Relaxed structures: AlSb/GaAs0.1875Sb0.8125 on InAs(001)

Each layer is strained to the substrate's lattice, and an alloy is one quasirandom cell.

A superlattice of the two layers (Al24As5Ga24Sb43), relaxed in r2SCAN:
96
Lattice="8.6069 0 0 0 8.6069 0 0 0 36.6142" pbc="T T T"
Al 8.605 0.112 0.746
Al 0.026 4.187 0.716
Al 4.276 4.299 0.816
Al 4.308 0.005 0.852
Sb 6.482 4.283 2.305
Sb 2.124 0.021 2.353
Sb 6.486 0.022 2.356
Sb 2.123 4.281 2.355
Al 2.15 2.151 3.933
Al 6.458 2.165 3.916
Al 6.485 6.444 3.873
Al 2.123 6.456 3.888
Sb 4.308 6.454 5.42
Sb 4.308 2.156 5.475
Sb 8.603 2.156 5.484
Sb 8.604 6.453 5.475
Al 8.605 0 7.032
Al 0 4.307 7.037
Al 4.304 4.318 7.015
Al 4.306 8.595 7.012
Sb 2.158 4.309 8.585
Sb 6.451 4.309 8.585
Sb 2.157 8.605 8.585
Sb 6.451 8.605 8.585
Al 2.155 2.156 10.146
Al 6.454 2.153 10.141
Al 6.455 6.457 10.146
Al 2.153 6.454 10.15
Sb 4.307 2.158 11.706
Sb 8.604 2.157 11.708
Sb 4.307 6.453 11.707
Sb 8.604 6.453 11.707
Al 4.303 0.001 13.256
Al 4.318 4.306 13.273
Al 8.594 4.308 13.279
Al 0.002 8.605 13.263
Sb 2.157 4.311 14.813
Sb 2.157 8.603 14.818
Sb 6.451 8.603 14.815
Sb 6.452 4.309 14.869
Al 6.454 2.124 16.398
Al 2.153 2.158 16.361
Al 2.168 6.452 16.383
Al 6.443 6.485 16.418
Sb 0.017 2.134 17.927
Sb 4.286 2.133 17.935
Sb 0.019 6.475 17.932
Sb 4.288 6.474 17.992
Ga 8.598 4.304 19.428
Ga 0.103 0.003 19.5
Ga 4.201 0.031 19.545
Ga 4.311 4.274 19.474
As 2.128 0.023 20.962
Sb 6.478 0.02 20.954
Sb 2.129 4.287 20.952
Sb 6.478 4.282 21.005
Ga 2.14 6.55 22.348
Ga 2.063 2.065 22.436
Ga 6.461 6.486 22.466
Ga 6.564 2.116 22.55
As 0.044 2.107 23.938
Sb 4.278 2.116 23.93
Sb 0.035 6.478 23.934
Sb 4.264 6.492 23.925
Ga 0.026 4.196 25.328
Ga 0.093 0.082 25.425
Ga 4.291 4.301 25.397
Ga 4.197 0.004 25.503
As 2.132 0.015 26.894
Sb 6.463 0.015 26.892
Sb 2.142 4.286 26.897
Sb 6.474 4.286 26.9
Ga 2.148 2.051 28.333
Ga 2.134 6.554 28.315
Ga 6.448 2.127 28.445
Ga 6.471 6.479 28.422
Sb 0.033 2.113 29.911
Sb 4.26 2.112 29.916
Sb 0.037 6.496 29.914
Sb 4.266 6.491 29.915
Ga 0.029 4.303 31.373
Ga 4.271 4.288 31.402
Ga 0.096 0.002 31.502
Ga 4.2 0.014 31.523
Sb 6.468 0.011 32.943
Sb 2.132 4.295 32.94
Sb 6.473 4.284 32.893
As 2.129 0.018 32.951
Ga 2.138 6.555 34.345
Ga 2.068 2.064 34.419
Ga 6.457 6.443 34.41
Ga 6.556 2.152 34.483
As 0.022 2.134 35.897
Sb 4.295 2.136 35.902
Sb 0.012 6.467 35.911
Sb 4.282 6.471 35.903
